Relaxed structures from a DFT study of interstitial H in amorphous In-Ga-Zn oxide (In:Ga:Zn = 10:1:1)

They can include metastable forms and reference structures, such as a clean host or a free molecule. Learned potentials proposed many of the starting structures, and made any amorphous part.

A periodic cell (Ga6HIn60O105Zn6, charge -1), relaxed in HSE06:
178
Lattice="13.3499 0 0 0 13.3499 0 0 0 13.3499" pbc="T T T"
O 3.652 3.535 0.136
O 7.359 3.582 0.082
O 10.951 8.375 0.141
O 11.707 11.114 0.059
In 10.414 12.762 0.202
O 8.237 8.803 0.539
Zn 0.629 0.491 0.573
In 7.642 1.464 0.622
O 9.313 5.748 0.624
O 0.414 4.061 0.693
O 5.859 9.846 0.768
In 4.048 1.5 0.928
In 2.238 5.056 0.955
O 0.756 9.098 0.955
In 12.253 2.67 1.057
Zn 13.342 10.897 1.116
O 1.421 12.156 1.129
O 3.979 12.644 1.078
In 12.666 7.499 1.394
O 5.759 5.426 1.454
O 4.077 7.787 1.63
In 10.006 9.583 1.667
In 5.718 11.705 1.681
O 7.294 13.101 1.841
O 5.492 2.364 2.248
O 1.159 6.667 2.228
In 2.301 8.555 2.246
O 10.301 13.078 2.245
O 13.336 1.298 2.292
In 7.045 8.81 2.268
In 6.943 4.089 2.369
Ga 9.62 6.107 2.36
H 11.583 11.928 2.429
O 2.941 1.551 2.715
O 8.038 2.292 2.658
O 11.454 6.051 2.671
O 11.168 2.97 2.789
O 3.187 4.885 2.864
O 11.884 8.811 2.941
O 12.441 11.799 2.89
In 2.837 12.443 2.948
In 4.737 6.367 3.05
O 9.043 7.754 2.964
In 8.744 11.896 3.11
O 2.841 10.285 3.345
O 6.942 10.675 3.253
In 11.753 0.622 3.501
In 6.494 0.94 3.531
O 8.637 4.981 3.463
O 4.986 12.662 3.52
In 4.098 3.097 3.7
O 6.318 7.511 3.665
O 0.753 3.849 3.77
In 12.197 4.459 3.936
In 1.3 1.853 3.995
In 9.474 2.862 4.046
O 5.608 4.599 4.113
In 1.685 5.778 4.134
O 3.028 7.615 4.137
Zn 11.647 7.351 4.287
In 11.832 10.4 4.353
O 1.909 13.205 4.648
O 9.93 11.059 4.677
O 7.707 12.985 4.74
O 10.232 1.055 4.822
In 8.038 6.968 4.757
Ga 3.361 9.283 4.86
O 13.04 6.141 5.01
O 5.541 2.004 5.08
In 5.999 11.677 5.115
O 12.961 1.235 5.191
O 2.892 2.531 5.413
O 10.96 3.795 5.488
O 10.038 6.61 5.68
O 7.927 8.787 5.69
O 4.855 9.994 5.659
O 8.287 3.106 5.753
O 11.938 8.715 5.778
O 13.104 11.189 5.764
In 6.374 3.784 5.885
Zn 4.154 1.076 6.144
O 2.166 5.392 6.098
O 2.342 9.763 6.313
In 0.651 12.951 6.291
In 9.051 0.394 6.364
O 7.345 5.694 6.387
In 9.053 10.417 6.407
O 4.622 12.626 6.425
In 9.374 4.717 6.559
In 0.358 9.457 6.741
In 11.848 2.213 6.779
Ga 10.817 7.743 6.927
In 6.265 8.954 6.872
In 0.3 5.732 7.014
O 7.05 10.972 6.964
In 2.96 3.776 7.103
O 4.651 7.625 7.067
In 3.551 11.133 7.378
O 9.944 12.053 7.418
O 13.152 3.728 7.505
O 5.031 4.263 7.454
O 7.529 0.477 7.728
O 10.028 1.822 7.652
O 1.043 7.631 7.664
O 12.807 0.525 7.796
O 9.906 9.053 7.773
O 3.873 1.887 8.001
In 5.85 6.161 7.965
O 11.905 6.75 8.034
O 1.934 12.401 8.004
In 2.997 7.856 8.435
O 9.529 5.02 8.55
O 7.064 8.151 8.64
O 13.088 9.976 8.621
In 6.712 12.225 8.672
O 2.145 4.675 8.789
O 7.233 3.055 8.956
In 11.201 12.085 9.031
O 2.963 9.856 9.118
O 4.695 11.933 9.11
In 8.623 1.501 9.24
In 3.228 0.23 9.272
In 5.231 2.93 9.284
In 0.452 3.643 9.511
In 13.131 8.025 9.537
In 8.93 9.315 9.545
Ga 0.052 0.744 9.554
O 4.348 6.765 9.607
O 6.797 5.526 9.729
Ga 8.252 4.436 9.768
In 10.804 6.024 9.813
O 1.68 1.571 9.867
In 1.103 10.969 9.892
O 7.698 10.93 9.975
O 12.946 12.435 10.146
O 10.117 0.228 10.233
O 12.43 2.173 10.168
O 12.563 5.173 10.311
O 1.621 7.311 10.289
O 7.245 0.258 10.438
O 10.418 10.676 10.385
In 6.399 7.415 10.535
O 11.206 7.963 10.48
O 4.474 1.249 10.638
In 2.916 5.599 10.657
O 9.2 3.055 10.759
In 4.175 10.587 10.846
O 4.387 3.973 10.919
O 2.567 12.037 11.004
Zn 8.793 12.284 10.965
O 9.252 5.704 11.239
O 0.201 9.524 11.244
O 8.226 8.448 11.257
O 1.479 4.078 11.375
O 5.605 9.155 11.364
Ga 5.779 0.201 11.542
In 10.921 1.789 11.511
In 2.852 2.516 11.625
In 11.553 9.697 11.844
O 5.532 11.802 12.006
In 13.033 4.891 12.287
O 5.823 6.572 12.341
In 1.469 8.141 12.299
O 3.103 9.421 12.389
In 7.192 10.22 12.369
In 9.22 4.115 12.657
O 2.841 6.378 12.732
In 9.235 7.368 12.681
O 11.276 3.627 12.76
O 8.721 11.652 12.777
In 5.416 4.621 12.897
O 13.236 6.83 12.874
Zn 2.702 12.327 12.942
O 2.332 1.046 12.992
O 9.454 1.246 13.031
O 12.159 0.894 13.143
O 5.803 1.214 13.057
In 4.626 8.147 13.059

A periodic cell (Ga6In60O105Zn6), relaxed in r2SCAN:
177
Lattice="13.3499 0 0 0 13.3499 0 0 0 13.3499" pbc="T T T"
O 11.057 8.146 0.042
O 3.638 3.516 0.131
O 7.329 3.584 0.083
In 10.424 12.748 0.168
O 11.492 10.848 0.319
Zn 0.608 0.477 0.584
In 7.617 1.47 0.598
O 8.505 9.071 0.65
O 0.397 4.018 0.701
O 9.201 5.751 0.652
O 5.986 9.792 0.755
In 4.003 1.47 0.928
In 2.242 5.035 0.928
O 0.732 9.103 0.968
In 12.191 2.636 1.055
O 1.372 12.131 1.116
O 3.953 12.6 1.07
In 12.747 7.406 1.342
Zn 13.272 10.886 1.386
O 5.711 5.433 1.459
In 10.308 9.404 1.595
O 4.127 7.841 1.67
In 5.708 11.667 1.662
O 7.247 13.129 1.851
O 5.414 2.388 2.246
O 1.199 6.646 2.212
In 2.318 8.576 2.225
O 10.288 12.795 2.197
O 13.211 1.262 2.311
In 7.178 8.837 2.321
In 6.922 4.111 2.376
Ga 9.633 6.089 2.368
O 7.979 2.284 2.637
O 10.996 3.3 2.582
O 11.476 6.133 2.645
O 2.866 1.487 2.72
O 3.177 4.889 2.863
O 11.882 8.883 2.871
O 9.144 7.797 2.957
In 2.778 12.441 2.956
In 4.742 6.389 3.082
O 12.801 11.715 3.126
O 7.049 10.731 3.241
O 2.85 10.298 3.342
In 8.664 12.172 3.259
In 11.831 0.175 3.495
In 6.373 0.972 3.522
O 8.614 5.022 3.495
O 4.954 12.619 3.517
In 4.027 3.112 3.708
O 6.393 7.491 3.655
O 0.728 3.828 3.757
In 9.526 2.753 3.941
In 12.174 4.475 3.891
In 1.219 1.821 4.012
O 5.599 4.594 4.138
In 1.681 5.77 4.132
O 3.023 7.618 4.145
Zn 11.618 7.364 4.256
In 11.878 10.434 4.404
O 9.845 10.822 4.407
O 10.135 0.815 4.569
In 8.068 6.874 4.787
O 7.581 13.076 4.828
O 1.983 13.217 4.763
Ga 3.331 9.291 4.864
O 13.024 6.144 4.985
O 5.417 1.98 5.095
O 12.902 1.126 5.207
In 5.939 11.688 5.153
O 2.796 2.539 5.408
O 10.976 3.663 5.424
O 8.276 2.922 5.649
O 10.058 6.511 5.68
O 7.958 8.723 5.698
O 11.929 8.684 5.723
O 4.835 9.969 5.689
In 6.369 3.698 5.891
O 12.879 11.233 6.047
Zn 3.975 1.022 6.088
O 2.176 5.422 6.104
In 9.011 0.542 6.324
O 2.267 9.824 6.268
In 9.067 10.42 6.319
In 0.651 12.916 6.344
O 7.391 5.56 6.415
O 4.585 12.632 6.478
In 9.393 4.514 6.568
In 11.917 2.19 6.806
In 0.312 9.448 6.792
Ga 10.786 7.706 6.897
In 6.297 8.931 6.889
O 7.062 10.958 6.941
In 0.293 5.745 7.001
In 2.935 3.771 7.106
O 4.687 7.593 7.077
O 9.962 12.095 7.274
In 3.539 11.095 7.404
O 13.22 3.704 7.484
O 5.014 4.235 7.454
O 10.01 1.978 7.591
O 7.529 0.48 7.733
O 1.041 7.64 7.685
O 9.967 9.1 7.724
O 12.754 0.473 7.875
O 3.824 1.872 7.982
In 5.885 6.105 7.967
O 11.903 6.742 8.013
O 1.906 12.357 8.063
O 9.533 4.991 8.54
In 3.015 7.812 8.453
O 7.165 8.12 8.65
O 13.02 9.972 8.679
In 6.727 12.205 8.671
O 2.164 4.734 8.791
O 7.245 3.063 8.86
In 11.295 12.031 8.885
O 2.95 9.828 9.122
O 4.71 11.902 9.134
In 8.618 1.498 9.237
In 3.226 0.216 9.268
In 5.236 2.903 9.258
In 0.497 3.65 9.507
In 9.013 9.269 9.543
Ga 0.034 0.739 9.634
O 4.404 6.765 9.635
In 13.137 7.972 9.565
Ga 8.249 4.418 9.759
O 6.793 5.495 9.765
In 10.801 6.002 9.8
O 1.672 1.576 9.877
In 1.094 10.967 9.903
O 7.74 10.899 9.968
O 10.158 0.237 10.137
O 12.433 2.217 10.184
O 12.931 12.425 10.214
O 12.631 5.259 10.273
O 1.678 7.331 10.299
O 7.264 0.241 10.437
O 11.124 7.995 10.41
O 10.454 10.723 10.384
In 6.423 7.419 10.531
O 4.487 1.233 10.624
In 2.952 5.595 10.674
O 9.162 3.036 10.759
O 4.417 3.963 10.92
In 4.174 10.58 10.859
Zn 8.903 12.255 10.877
O 2.569 12.03 11.018
O 9.264 5.694 11.247
O 8.237 8.515 11.329
O 5.61 9.155 11.349
O 0.201 9.498 11.271
O 1.508 4.079 11.383
Ga 5.795 0.194 11.539
In 10.896 1.775 11.485
In 2.869 2.493 11.63
In 11.552 9.65 11.836
O 5.556 11.796 12.035
In 13.039 4.835 12.264
In 1.541 8.166 12.31
In 7.213 10.303 12.297
O 6.008 6.605 12.404
O 3.148 9.463 12.473
O 11.278 3.613 12.712
In 9.208 4.093 12.679
O 2.991 6.383 12.743
In 9.194 7.348 12.693
O 8.713 11.769 12.731
O 0.057 6.757 12.845
In 5.414 4.644 12.883
O 2.291 1.017 12.992
Zn 2.658 12.265 12.955
O 12.133 0.798 13.118
O 5.77 1.21 13.053
O 9.488 1.321 13.092
In 4.699 8.133 13.088
